Relaxed structures from a DFT study of Al on S's site in free-standing monolayer 2H-WS2

They can include metastable forms and reference structures, such as a clean host or a free molecule. Learned potentials proposed many of the starting structures, and made any amorphous part.

A slab (AlS71W36, charge -1), relaxed in r2SCAN+rVV10:
108
Lattice="19.0199 0 0 -9.5099 16.4717 0 0 0 19" pbc="T T F"
S 3.209 1.809 7.927
S 6.353 1.825 7.946
S 9.509 1.827 7.949
S 12.667 1.826 7.941
S 15.814 1.809 7.924
S -1.585 4.618 7.925
S 1.585 4.619 7.926
S 4.759 4.576 7.948
S 7.926 4.574 7.948
S 11.092 4.575 7.946
S 14.261 4.578 7.944
S -3.173 7.334 7.942
S 0 7.334 7.946
S 3.173 7.333 7.944
S 6.34 7.321 7.948
S 9.51 7.32 7.948
S 12.679 7.323 7.946
S -4.753 10.067 7.949
S -1.584 10.072 7.947
S 1.584 10.071 7.947
S 4.753 10.066 7.948
S 7.924 10.064 7.946
S 11.097 10.065 7.947
S -6.329 12.802 7.945
S -3.165 12.809 7.948
S -0.001 12.811 7.949
S 3.165 12.808 7.945
S 6.33 12.801 7.941
S 9.512 12.807 7.945
S -7.887 15.534 7.926
S -4.743 15.55 7.949
S 4.743 15.549 7.944
S 7.888 15.534 7.923
S -1.581 15.553 7.949
S 1.579 15.552 7.946
S 0.001 1.83 8.033
W 4.771 2.737 9.504
W 7.929 2.743 9.513
W 11.092 2.743 9.509
W 14.25 2.737 9.498
W 1.67 2.794 9.484
W 17.353 2.793 9.484
W -3.171 5.507 9.499
W -0.001 5.505 9.505
W 3.171 5.507 9.502
W 6.343 5.492 9.509
W 9.51 5.49 9.51
W 12.677 5.492 9.506
W -4.755 8.239 9.51
W -1.587 8.245 9.509
W 1.587 8.245 9.509
W 4.755 8.239 9.511
W 7.925 8.236 9.51
W 11.095 8.236 9.509
W -6.337 10.979 9.511
W -3.167 10.982 9.512
W 0 10.983 9.511
W 3.168 10.982 9.511
W 6.337 10.979 9.509
W 9.51 10.978 9.507
W -7.91 13.717 9.502
W -4.747 13.719 9.512
W -1.583 13.725 9.513
W 1.583 13.724 9.511
W 4.748 13.719 9.507
W 7.911 13.716 9.499
W 9.51 16.374 9.483
W -6.328 16.464 9.507
W -3.16 16.468 9.512
W 0 16.468 9.512
W 3.16 16.468 9.507
W 6.327 16.465 9.502
Al 0.004 1.828 11.069
S 3.179 1.826 11.075
S 6.346 1.827 11.076
S 9.512 1.828 11.074
S 12.675 1.827 11.071
S 15.839 1.826 11.07
S -1.588 4.586 11.072
S 1.586 4.587 11.073
S 4.756 4.577 11.064
S 7.926 4.576 11.073
S 11.095 4.575 11.071
S 14.263 4.576 11.06
S -3.17 7.326 11.072
S 0 7.33 11.068
S 3.17 7.327 11.073
S 6.341 7.321 11.072
S 9.51 7.32 11.071
S 12.679 7.32 11.071
S -4.753 10.066 11.074
S -1.584 10.069 11.075
S 1.585 10.07 11.075
S 4.754 10.067 11.073
S 7.925 10.066 11.071
S 11.094 10.065 11.072
S -6.335 12.807 11.074
S -3.166 12.809 11.077
S 0.001 12.811 11.075
S 3.167 12.81 11.074
S 6.335 12.808 11.07
S 9.509 12.809 11.062
S 7.915 15.548 11.07
S -7.918 15.55 11.073
S -4.748 15.552 11.071
S -1.581 15.553 11.077
S 1.583 15.553 11.074
S 4.748 15.552 11.066

A slab (AlS71W36, charge -1, net moment 2 μB), relaxed in HSE06:
108
Lattice="18.9535 0 0 -9.4768 16.4142 0 0 0 19" pbc="T T F"
S 0.006 1.83 7.776
S 3.204 1.808 7.762
S 6.335 1.82 7.803
S 9.479 1.822 7.813
S 12.625 1.821 7.806
S 15.759 1.809 7.763
S -1.575 4.563 7.787
S 1.585 4.597 7.768
S 4.752 4.568 7.798
S 7.907 4.562 7.813
S 11.06 4.562 7.818
S 14.217 4.562 7.814
S -3.158 7.292 7.822
S -0.002 7.295 7.815
S 3.164 7.308 7.807
S 6.325 7.304 7.815
S 9.483 7.301 7.823
S 12.64 7.298 7.826
S -4.74 10.031 7.83
S -1.583 10.028 7.824
S 1.575 10.03 7.817
S 4.739 10.034 7.817
S 7.901 10.037 7.821
S 11.059 10.036 7.827
S -6.321 12.77 7.822
S -3.161 12.761 7.823
S -0.006 12.76 7.819
S 3.15 12.759 7.812
S 6.314 12.762 7.81
S 9.479 12.772 7.817
S -7.892 15.507 7.786
S -4.733 15.497 7.809
S -1.579 15.495 7.813
S 1.569 15.495 7.81
S 4.717 15.489 7.795
S 7.874 15.488 7.768
W 3.162 0.021 9.347
W 18.912 0.014 9.31
W 1.627 2.747 9.291
W 4.75 2.735 9.345
W 17.346 2.689 9.307
W 3.164 5.475 9.348
W 6.304 16.412 9.337
W 6.321 0 9.366
W 7.902 2.735 9.369
W 11.057 2.733 9.372
W 14.213 2.725 9.356
W -3.148 5.459 9.365
W 0.014 5.455 9.352
W 6.325 5.475 9.365
W 9.482 5.473 9.376
W 12.64 5.469 9.377
W -4.734 8.204 9.385
W -1.578 8.201 9.378
W 1.581 8.205 9.37
W 4.74 8.21 9.372
W 7.901 8.212 9.378
W 11.06 8.211 9.384
W -3.159 10.941 9.385
W -0.002 10.939 9.379
W 3.155 10.941 9.374
W 6.317 10.947 9.375
W -6.318 10.95 9.385
W 9.477 10.952 9.379
W -7.901 13.698 9.367
W -4.74 13.681 9.376
W -1.582 13.676 9.377
W 1.575 13.674 9.372
W 4.731 13.674 9.364
W 7.889 13.689 9.36
W -0.002 16.411 9.371
W 3.15 16.409 9.362
S 3.145 1.837 10.902
S 6.314 1.826 10.919
S 9.477 1.822 10.929
S 12.641 1.817 10.922
S 15.813 1.801 10.907
S -1.553 4.494 10.902
S 1.585 4.525 10.902
S 14.227 4.545 10.922
S 4.738 4.557 10.908
S 7.898 4.559 10.927
S 11.06 4.556 10.932
S -3.149 7.276 10.935
S 0.005 7.272 10.921
S 3.159 7.285 10.923
S 6.318 7.295 10.929
S 9.478 7.296 10.936
S 12.64 7.291 10.939
S -4.738 10.031 10.942
S -1.578 10.024 10.939
S 1.579 10.024 10.933
S 4.737 10.032 10.932
S 7.897 10.038 10.935
S 11.054 10.039 10.94
S -6.327 12.787 10.935
S -3.162 12.77 10.938
S -0.001 12.765 10.934
S 3.157 12.766 10.929
S 6.316 12.779 10.925
S 9.472 12.789 10.925
S -4.749 15.516 10.918
S -1.583 15.504 10.93
S 1.578 15.5 10.927
S 4.737 15.503 10.911
S 7.891 15.543 10.906
S -7.931 15.565 10.901
Al 0.068 1.895 11.238

A slab (AlS71W36, charge -1), relaxed in HSE06:
108
Lattice="18.9535 0 0 -9.4768 16.4142 0 0 0 19" pbc="T T F"
S 3.201 1.802 7.925
S 6.333 1.818 7.947
S 12.622 1.818 7.949
S 15.753 1.802 7.928
S -1.581 4.606 7.927
S 1.581 4.607 7.926
S 4.744 4.562 7.949
S -3.161 7.31 7.949
S 3.162 7.311 7.948
S -6.306 12.756 7.948
S 6.306 12.756 7.948
S 9.477 12.76 7.95
S -7.858 15.476 7.925
S 7.857 15.477 7.926
S 0 1.823 8.029
S 9.478 1.82 7.955
S 7.901 4.558 7.952
S 11.055 4.558 7.953
S 14.211 4.562 7.951
S 0 7.309 7.953
S 6.319 7.298 7.952
S 9.477 7.295 7.953
S 12.636 7.297 7.953
S -4.735 10.032 7.955
S -1.578 10.037 7.955
S 1.578 10.037 7.955
S 4.735 10.033 7.955
S 7.895 10.029 7.952
S 11.059 10.029 7.952
S -3.152 12.764 7.955
S 0 12.766 7.958
S 3.153 12.764 7.955
S -4.726 15.495 7.952
S -1.574 15.498 7.955
S 1.575 15.498 7.955
S 4.727 15.495 7.954
W 4.756 2.728 9.499
W 7.901 2.734 9.511
W 11.053 2.734 9.513
W 14.199 2.728 9.501
W 1.666 2.785 9.474
W 17.29 2.785 9.477
W -3.161 5.489 9.501
W 0 5.484 9.503
W 3.162 5.49 9.499
W 6.322 5.473 9.507
W 9.477 5.471 9.511
W 12.632 5.473 9.509
W -4.739 8.211 9.513
W -1.582 8.217 9.512
W 1.582 8.217 9.511
W 4.739 8.211 9.512
W 7.897 8.207 9.51
W 11.057 8.207 9.511
W -6.314 10.94 9.512
W -3.156 10.944 9.515
W 0 10.945 9.516
W 3.156 10.944 9.515
W 6.315 10.94 9.512
W 9.477 10.938 9.508
W -7.882 13.667 9.499
W -4.731 13.671 9.511
W -1.577 13.677 9.516
W 1.578 13.677 9.516
W 4.731 13.671 9.512
W 7.883 13.667 9.5
W 9.477 16.315 9.475
W -6.307 16.408 9.501
W -3.149 16.411 9.51
W 0 16.411 9.515
W 3.15 16.411 9.513
W 6.307 16.408 9.504
Al 0.003 1.822 11.061
S 3.17 1.822 11.063
S 6.323 1.822 11.068
S 9.477 1.823 11.072
S 12.631 1.822 11.07
S 15.786 1.823 11.066
S -1.582 4.568 11.066
S 1.585 4.569 11.064
S 4.741 4.56 11.056
S 7.898 4.56 11.068
S 11.056 4.56 11.069
S 14.214 4.56 11.058
S -3.159 7.3 11.07
S 0.001 7.301 11.064
S 3.16 7.3 11.069
S 6.319 7.295 11.068
S 9.477 7.295 11.068
S 12.635 7.295 11.069
S -4.737 10.031 11.072
S -1.579 10.034 11.075
S 1.579 10.033 11.075
S 4.738 10.031 11.072
S 7.898 10.03 11.068
S 11.056 10.03 11.068
S -6.314 12.763 11.069
S -3.156 12.766 11.074
S 0 12.766 11.075
S 3.157 12.765 11.075
S 6.314 12.763 11.069
S 9.477 12.765 11.056
S -7.89 15.494 11.064
S -4.734 15.5 11.063
S -1.578 15.501 11.074
S 1.577 15.5 11.075
S 4.734 15.499 11.065
S 7.892 15.493 11.065

A slab (AlS71W36, charge -1), relaxed in HSE06:
108
Lattice="18.9535 0 0 -9.4768 16.4142 0 0 0 19" pbc="T T F"
S 0.008 1.83 7.775
S 3.203 1.809 7.768
S 6.335 1.82 7.806
S 9.48 1.822 7.816
S 12.625 1.822 7.808
S 15.758 1.809 7.764
S -1.574 4.563 7.792
S 1.585 4.593 7.775
S 4.752 4.568 7.802
S 7.907 4.563 7.816
S 11.061 4.562 7.822
S 14.218 4.562 7.817
S -3.158 7.291 7.826
S -0.002 7.293 7.819
S 3.163 7.307 7.811
S 6.325 7.304 7.819
S 9.484 7.302 7.827
S 12.64 7.299 7.831
S -4.74 10.03 7.835
S -1.583 10.027 7.829
S 1.575 10.03 7.821
S 4.739 10.034 7.821
S 7.902 10.037 7.825
S 11.059 10.037 7.832
S -6.321 12.77 7.826
S -3.162 12.761 7.827
S -0.007 12.759 7.822
S 3.15 12.759 7.815
S 6.314 12.763 7.813
S 9.48 12.773 7.821
S -7.892 15.507 7.79
S -4.734 15.497 7.813
S -1.579 15.495 7.817
S 1.569 15.495 7.812
S 4.716 15.489 7.796
S 7.874 15.488 7.768
W 15.781 0 9.337
W 18.911 0.015 9.309
W 1.626 2.744 9.301
W 4.75 2.736 9.349
W 17.346 2.685 9.307
W 3.162 0.022 9.352
W 6.321 0 9.369
W 7.902 2.736 9.372
W 11.057 2.734 9.374
W 14.214 2.725 9.359
W -3.148 5.457 9.37
W 0.014 5.453 9.357
W 3.164 5.475 9.353
W 6.325 5.475 9.369
W 9.482 5.473 9.379
W 12.64 5.469 9.381
W -4.734 8.203 9.39
W -1.578 8.2 9.383
W 1.581 8.205 9.375
W 4.74 8.21 9.376
W 7.901 8.213 9.381
W 11.06 8.211 9.388
W -3.159 10.941 9.389
W -0.002 10.939 9.383
W 3.155 10.941 9.378
W 6.317 10.948 9.379
W -6.319 10.95 9.39
W 9.477 10.953 9.384
W -7.901 13.699 9.372
W -4.74 13.681 9.38
W -1.582 13.676 9.381
W 1.574 13.674 9.375
W 4.731 13.675 9.366
W 7.89 13.691 9.364
W -0.002 16.411 9.374
W 3.15 16.409 9.364
S 3.149 1.836 10.908
S 6.315 1.826 10.923
S 9.478 1.822 10.931
S 12.641 1.816 10.924
S 15.814 1.801 10.91
S -1.552 4.488 10.905
S 1.586 4.525 10.907
S 14.227 4.544 10.926
S 4.739 4.557 10.913
S 7.898 4.559 10.931
S 11.06 4.555 10.936
S -3.149 7.274 10.94
S 0.005 7.272 10.926
S 3.159 7.285 10.927
S 6.319 7.295 10.933
S 9.478 7.297 10.94
S 12.639 7.29 10.944
S -4.738 10.031 10.947
S -1.578 10.024 10.943
S 1.579 10.024 10.937
S 4.738 10.032 10.935
S 7.896 10.039 10.939
S 11.054 10.039 10.945
S -6.327 12.787 10.939
S -3.162 12.77 10.942
S -0.001 12.765 10.938
S 3.157 12.767 10.932
S 6.316 12.78 10.928
S 9.472 12.79 10.929
S -4.749 15.517 10.922
S -1.583 15.504 10.934
S 1.578 15.5 10.93
S 4.739 15.504 10.912
S 7.891 15.546 10.908
S -7.933 15.569 10.903
Al 0.062 1.898 11.236

A slab (AlS71W36, charge -2, net moment 1 μB), relaxed in r2SCAN+rVV10:
108
Lattice="19.0199 0 0 -9.5099 16.4717 0 0 0 19" pbc="T T F"
S 0.001 1.829 7.831
S 3.198 1.81 7.804
S 6.35 1.825 7.838
S 9.511 1.827 7.847
S 12.672 1.825 7.837
S 15.825 1.81 7.805
S -1.581 4.608 7.804
S 1.581 4.607 7.805
S 4.757 4.576 7.834
S 7.926 4.573 7.846
S 11.094 4.573 7.846
S 14.264 4.576 7.834
S -3.17 7.33 7.837
S 0 7.336 7.831
S 3.171 7.33 7.837
S 6.339 7.322 7.846
S 9.51 7.32 7.849
S 12.681 7.322 7.846
S -4.752 10.067 7.847
S -1.583 10.073 7.844
S 1.585 10.073 7.844
S 4.753 10.067 7.847
S 7.924 10.066 7.846
S 11.098 10.066 7.846
S -6.331 12.806 7.837
S -3.163 12.809 7.844
S 0 12.811 7.847
S 3.164 12.808 7.844
S 6.332 12.806 7.837
S 9.511 12.81 7.834
S -7.894 15.544 7.805
S -4.741 15.549 7.832
S 4.742 15.549 7.832
S 7.894 15.543 7.804
S -1.579 15.552 7.844
S 1.58 15.552 7.844
W 1.61 2.757 9.347
W 17.414 2.759 9.348
W 9.509 16.445 9.348
W 4.755 2.736 9.386
W 7.925 2.741 9.407
W 11.096 2.741 9.407
W 14.266 2.736 9.385
W -3.162 5.494 9.385
W -0.001 5.497 9.38
W 3.162 5.494 9.385
W 6.337 5.489 9.403
W 9.51 5.489 9.409
W 12.683 5.489 9.402
W -4.751 8.237 9.407
W -1.583 8.242 9.401
W 1.584 8.242 9.4
W 4.752 8.237 9.407
W 7.924 8.236 9.409
W 11.097 8.237 9.409
W -6.336 10.983 9.407
W -3.167 10.982 9.409
W 0 10.983 9.409
W 3.168 10.982 9.409
W 6.337 10.983 9.407
W 9.51 10.984 9.402
W -7.916 13.732 9.385
W -4.748 13.724 9.401
W -1.582 13.725 9.41
W 1.583 13.725 9.409
W 4.749 13.724 9.4
W 7.918 13.731 9.385
W -6.333 16.469 9.381
W -3.164 16.466 9.401
W 0.001 16.468 9.409
W 3.166 16.467 9.4
W 6.335 16.468 9.38
S 3.136 1.829 10.944
S 15.886 1.83 10.942
S -1.567 4.546 10.943
S 1.567 4.546 10.942
S 4.741 4.567 10.95
S 14.279 4.567 10.949
S 9.511 12.827 10.95
S -7.942 15.588 10.942
S 7.941 15.586 10.944
S 6.33 1.826 10.962
S 9.511 1.828 10.97
S 12.692 1.827 10.961
S 7.921 4.573 10.968
S 11.1 4.573 10.967
S -3.161 7.313 10.962
S 0 7.315 10.955
S 3.162 7.312 10.961
S 6.336 7.317 10.968
S 9.51 7.321 10.97
S 12.684 7.317 10.967
S -4.753 10.066 10.97
S -1.583 10.065 10.97
S 1.584 10.065 10.971
S 4.754 10.066 10.97
S 7.926 10.071 10.967
S 11.095 10.071 10.968
S -6.342 12.822 10.962
S -3.17 12.812 10.971
S 0.001 12.811 10.973
S 3.171 12.812 10.97
S 6.343 12.822 10.961
S -4.76 15.559 10.956
S -1.586 15.556 10.971
S 1.587 15.555 10.971
S 4.761 15.56 10.955
Al 0.003 1.829 11.196

A slab (AlS71W36, charge -2, net moment 1 μB), relaxed in HSE06:
108
Lattice="18.9535 0 0 -9.4768 16.4142 0 0 0 19" pbc="T T F"
S 0 1.824 7.837
S 3.189 1.803 7.81
S 6.328 1.818 7.843
S 12.627 1.818 7.844
S 15.766 1.803 7.811
S -1.576 4.596 7.81
S 1.576 4.595 7.81
S 4.741 4.56 7.84
S 14.214 4.56 7.841
S -3.159 7.306 7.843
S 0 7.309 7.84
S 3.159 7.306 7.843
S -6.308 12.761 7.843
S 6.309 12.761 7.843
S 9.477 12.764 7.841
S -7.864 15.487 7.81
S -4.726 15.495 7.84
S 4.727 15.495 7.841
S 7.864 15.487 7.81
S 9.477 1.821 7.853
S 7.899 4.557 7.851
S 11.056 4.557 7.852
S 6.317 7.297 7.851
S 9.477 7.295 7.854
S 12.637 7.297 7.852
S -4.735 10.032 7.853
S -1.578 10.037 7.85
S 1.579 10.037 7.85
S 4.736 10.032 7.852
S 7.895 10.031 7.851
S 11.059 10.031 7.852
S -3.152 12.764 7.85
S 0 12.767 7.853
S 3.153 12.764 7.85
S -1.574 15.498 7.85
S 1.575 15.498 7.851
W 1.608 2.751 9.346
W 17.347 2.752 9.347
W 9.476 16.382 9.346
W 4.74 2.727 9.387
W 7.898 2.732 9.408
W 11.057 2.732 9.408
W 14.214 2.727 9.388
W -3.152 5.477 9.388
W 0 5.477 9.383
W 3.153 5.477 9.387
W 6.316 5.47 9.403
W 9.477 5.47 9.41
W 12.638 5.47 9.404
W -4.735 8.209 9.408
W -1.578 8.214 9.403
W 1.579 8.213 9.403
W 4.736 8.209 9.408
W 7.896 8.208 9.41
W 11.058 8.208 9.41
W -6.315 10.945 9.408
W -3.156 10.944 9.411
W 0 10.945 9.411
W 3.156 10.944 9.411
W 6.315 10.944 9.408
W 9.477 10.945 9.404
W -7.889 13.682 9.387
W -4.732 13.676 9.403
W -1.577 13.677 9.411
W 1.578 13.677 9.411
W 4.733 13.676 9.403
W 7.89 13.681 9.387
W -6.313 16.412 9.383
W -3.153 16.41 9.403
W 0 16.411 9.411
W 3.154 16.41 9.404
W 6.314 16.411 9.383
S 3.128 1.825 10.94
S 15.827 1.825 10.94
S -1.564 4.531 10.941
S 1.565 4.531 10.94
S 4.726 4.552 10.946
S 14.228 4.552 10.947
S 9.477 12.781 10.947
S -7.914 15.53 10.94
S 7.914 15.528 10.941
S 6.308 1.821 10.959
S 9.477 1.822 10.967
S 12.646 1.821 10.96
S 7.893 4.558 10.964
S 11.061 4.558 10.964
S -3.151 7.288 10.96
S 0 7.288 10.953
S 3.152 7.288 10.959
S 6.314 7.292 10.964
S 9.477 7.295 10.966
S 12.64 7.292 10.964
S -4.737 10.032 10.967
S -1.578 10.03 10.968
S 1.579 10.03 10.968
S 4.737 10.031 10.967
S 7.898 10.035 10.964
S 11.056 10.036 10.964
S -6.32 12.776 10.959
S -3.159 12.768 10.968
S 0 12.766 10.971
S 3.16 12.768 10.968
S 6.321 12.776 10.959
S -4.744 15.506 10.952
S -1.581 15.502 10.968
S 1.581 15.502 10.968
S 4.745 15.506 10.953
Al 0.001 1.823 11.19

A slab (AlS71W36, charge +1, net moment 2 μB), relaxed in HSE06:
108
Lattice="18.9535 0 0 -9.4768 16.4142 0 0 0 19" pbc="T T F"
S 0 1.823 7.634
S 3.198 1.811 7.652
S 6.332 1.817 7.714
S 9.477 1.818 7.725
S 12.621 1.817 7.714
S 15.756 1.81 7.652
S -1.589 4.573 7.679
S 1.589 4.571 7.681
S 4.746 4.567 7.724
S 7.901 4.563 7.734
S 11.052 4.563 7.734
S 14.207 4.567 7.723
S -3.167 7.286 7.744
S 0 7.286 7.742
S 3.167 7.285 7.746
S 12.631 7.301 7.75
S -1.583 10.017 7.749
S 1.584 10.017 7.75
S 0.001 12.749 7.74
S -3.163 12.751 7.742
S 3.164 12.751 7.743
S -7.932 15.498 7.712
S -4.736 15.484 7.719
S -1.577 15.487 7.725
S 1.578 15.487 7.725
S 4.737 15.484 7.721
S 7.933 15.498 7.713
S 6.323 7.301 7.751
S 9.476 7.302 7.753
S -4.747 10.026 7.757
S 4.747 10.026 7.758
S 7.902 10.035 7.764
S 11.052 10.035 7.763
S -6.333 12.764 7.753
S 6.333 12.764 7.754
S 9.477 12.767 7.761
W 0.002 0.074 9.244
W 1.602 2.696 9.169
W 17.35 2.699 9.168
W 3.144 0.013 9.251
W 15.811 0.013 9.252
W 4.74 2.727 9.261
W 7.898 2.731 9.283
W 11.055 2.731 9.283
W 14.213 2.728 9.261
W 0 5.429 9.263
W 3.158 5.446 9.284
W 15.795 5.447 9.283
W 6.321 5.467 9.296
W 9.477 5.469 9.3
W 12.632 5.467 9.295
W -1.582 8.188 9.303
W 1.582 8.187 9.303
W 4.74 8.197 9.313
W 7.898 8.207 9.317
W 11.055 8.207 9.316
W 14.214 8.198 9.312
W -3.16 10.933 9.309
W 0 10.928 9.305
W 3.161 10.933 9.31
W 6.323 10.945 9.319
W 9.477 10.948 9.325
W 12.631 10.945 9.318
W -7.906 13.697 9.311
W -4.743 13.675 9.296
W -1.581 13.669 9.293
W 1.581 13.67 9.294
W 4.743 13.675 9.297
W 7.907 13.697 9.311
W -3.159 16.409 9.275
W 0 16.406 9.283
W 3.159 16.409 9.276
S 3.131 1.816 10.8
S 6.311 1.817 10.832
S 9.477 1.815 10.841
S 12.643 1.817 10.832
S 15.823 1.817 10.8
S -1.549 4.479 10.832
S 1.548 4.476 10.832
S 4.739 4.537 10.839
S 14.214 4.538 10.838
S 0 7.251 10.843
S -4.755 15.516 10.828
S -1.583 15.501 10.841
S 1.584 15.501 10.842
S 4.755 15.516 10.829
S -7.918 15.579 10.826
S 7.92 15.58 10.826
S 7.897 4.547 10.852
S 11.056 4.547 10.852
S -3.155 7.265 10.857
S 3.155 7.264 10.858
S 6.318 7.282 10.868
S 9.477 7.286 10.871
S 12.636 7.282 10.868
S -4.738 10.025 10.871
S -1.579 10.014 10.863
S 1.578 10.014 10.864
S 4.738 10.025 10.872
S 7.897 10.031 10.881
S 11.057 10.031 10.88
S -6.32 12.783 10.867
S -3.16 12.767 10.857
S 0 12.761 10.854
S 3.161 12.767 10.858
S 6.321 12.784 10.868
S 9.477 12.785 10.877
Al -0.003 2.416 11.366

A slab (AlS71W36, charge +1), relaxed in HSE06:
108
Lattice="18.9535 0 0 -9.4768 16.4142 0 0 0 19" pbc="T T F"
S -0.005 1.821 7.213
S 3.165 1.838 7.306
S 15.802 1.847 7.314
S -1.599 4.545 7.313
S 1.595 4.557 7.306
S -7.919 15.493 7.313
S 7.921 15.497 7.314
S 6.318 1.833 7.372
S 9.478 1.83 7.383
S 12.639 1.832 7.371
S 4.746 4.564 7.37
S 7.9 4.563 7.388
S 11.056 4.563 7.388
S 14.21 4.564 7.372
S -3.165 7.29 7.374
S -0.002 7.298 7.355
S 3.167 7.29 7.372
S 6.322 7.296 7.388
S 9.478 7.296 7.393
S 12.633 7.296 7.388
S -4.743 10.028 7.384
S -1.582 10.03 7.373
S 1.583 10.029 7.373
S 4.745 10.029 7.383
S 7.9 10.029 7.388
S 11.056 10.028 7.388
S -6.326 12.764 7.373
S -3.161 12.764 7.373
S 0.001 12.767 7.374
S 3.163 12.765 7.372
S 6.327 12.765 7.371
S 9.479 12.76 7.371
S -4.737 15.499 7.355
S -1.579 15.506 7.373
S 1.58 15.506 7.372
S 4.74 15.503 7.354
W 0.006 0.071 8.822
W -1.514 2.705 8.822
W 1.518 2.7 8.794
W 3.127 0.015 8.877
W 6.308 0.005 8.923
W 9.478 0.003 8.934
W 12.647 0.006 8.922
W 15.829 0.02 8.877
W 4.718 2.741 8.917
W 7.893 2.737 8.941
W 11.064 2.736 8.941
W 14.238 2.738 8.918
W -0.003 5.436 8.877
W -3.149 5.453 8.921
W 3.153 5.451 8.917
W 6.316 5.47 8.943
W 12.641 5.47 8.944
W -4.735 8.202 8.942
W -1.579 8.197 8.924
W 1.579 8.196 8.923
W 4.737 8.203 8.941
W -6.32 10.948 8.942
W -3.16 10.942 8.935
W 0.001 10.939 8.93
W 3.162 10.942 8.934
W 6.322 10.949 8.941
W 9.478 10.948 8.943
W -7.909 13.696 8.921
W -4.747 13.683 8.924
W -1.582 13.681 8.93
W 1.584 13.681 8.93
W 4.749 13.686 8.922
W 7.91 13.697 8.918
W 9.478 5.471 8.95
W 7.898 8.208 8.95
W 11.058 8.208 8.951
S 3.061 1.819 10.428
S 15.889 1.825 10.429
S -1.531 4.481 10.435
S 1.527 4.476 10.428
S -7.941 15.584 10.435
S 7.945 15.584 10.429
S 6.294 1.824 10.484
S 9.479 1.822 10.497
S 12.663 1.822 10.485
S 14.233 4.548 10.489
S 4.724 4.551 10.488
S 7.893 4.556 10.504
S 11.063 4.555 10.504
S -3.145 7.275 10.487
S -0.001 7.256 10.462
S 3.147 7.274 10.484
S 6.313 7.293 10.504
S 9.478 7.296 10.51
S 12.643 7.293 10.505
S -4.736 10.032 10.498
S -1.577 10.022 10.487
S 1.579 10.021 10.486
S 4.738 10.033 10.496
S 7.897 10.039 10.504
S 11.057 10.038 10.505
S -6.328 12.788 10.487
S -3.165 12.773 10.487
S 0.001 12.767 10.487
S 3.168 12.774 10.485
S 6.33 12.791 10.485
S 9.476 12.788 10.488
S -4.773 15.521 10.462
S -1.589 15.506 10.486
S 1.591 15.506 10.485
S 4.776 15.524 10.461
Al 0.572 2.154 11.787

A slab (AlS71W36, net moment 1 μB), relaxed in HSE06:
108
Lattice="18.9535 0 0 -9.4768 16.4142 0 0 0 19" pbc="T T F"
S 0.008 1.84 7.386
S 3.198 1.826 7.447
S 15.769 1.829 7.449
S 6.335 1.826 7.516
S 9.482 1.826 7.53
S 12.63 1.827 7.518
S -1.584 4.558 7.473
S 1.595 4.57 7.464
S 4.755 4.569 7.516
S 7.908 4.567 7.536
S 11.059 4.566 7.538
S 14.213 4.568 7.522
S -3.16 7.291 7.534
S 0.003 7.29 7.523
S 3.17 7.297 7.528
S 6.329 7.304 7.543
S 12.638 7.302 7.547
S -4.74 10.031 7.549
S -1.578 10.025 7.539
S 1.585 10.026 7.536
S 4.749 10.033 7.544
S -6.325 12.771 7.539
S -3.157 12.76 7.535
S 0.003 12.759 7.534
S 3.163 12.759 7.531
S 6.333 12.77 7.534
S 9.482 12.773 7.54
S -7.918 15.509 7.487
S -4.727 15.494 7.509
S -1.572 15.497 7.525
S 1.579 15.497 7.524
S 4.731 15.492 7.504
S 7.924 15.505 7.481
S 9.484 7.304 7.55
S 7.906 10.039 7.551
S 11.059 10.038 7.553
W 3.149 0.022 9.034
W 15.809 0.017 9.03
W -0.009 0.106 8.997
W 1.586 2.69 8.953
W 17.384 2.668 8.962
W 0.007 5.43 9.043
W 6.32 0.003 9.074
W 9.481 -0.001 9.085
W 12.641 0.001 9.072
W 4.739 2.735 9.058
W 7.902 2.737 9.087
W 11.062 2.736 9.088
W 14.227 2.732 9.063
W -3.147 5.45 9.071
W 3.161 5.455 9.064
W 6.324 5.472 9.091
W 9.483 5.474 9.101
W 12.642 5.471 9.096
W -4.731 8.203 9.103
W -1.574 8.193 9.089
W 1.584 8.194 9.086
W 4.742 8.205 9.098
W 7.903 8.213 9.108
W 11.062 8.213 9.11
W -3.155 10.94 9.1
W 0.004 10.936 9.094
W 3.164 10.94 9.096
W -6.317 10.954 9.107
W 6.326 10.953 9.103
W 9.481 10.957 9.109
W -7.905 13.709 9.087
W -4.74 13.685 9.085
W -1.577 13.677 9.089
W 1.584 13.677 9.087
W 4.746 13.683 9.081
W 7.911 13.707 9.084
S 3.109 1.823 10.59
S 6.306 1.824 10.631
S 9.481 1.821 10.645
S 12.656 1.821 10.633
S 15.855 1.811 10.593
S -1.538 4.454 10.585
S 1.557 4.466 10.584
S 4.731 4.547 10.63
S 14.234 4.543 10.636
S 0.006 7.248 10.626
S -3.142 7.266 10.646
S 3.155 7.269 10.641
S 1.583 10.017 10.649
S -3.16 12.774 10.648
S 0.005 12.766 10.647
S 3.168 12.773 10.645
S 6.33 12.796 10.647
S -4.759 15.524 10.619
S -1.582 15.506 10.64
S 1.59 15.505 10.639
S 4.765 15.521 10.616
S -7.934 15.606 10.595
S 7.93 15.6 10.596
S 7.898 4.556 10.652
S 11.065 4.554 10.654
S 6.318 7.292 10.658
S 9.481 7.296 10.665
S 12.645 7.29 10.662
S -4.733 10.032 10.661
S -1.573 10.017 10.652
S 4.742 10.032 10.656
S 7.901 10.043 10.665
S 11.061 10.043 10.667
S -6.323 12.797 10.65
S 9.48 12.801 10.653
Al 0.043 2.023 11.614
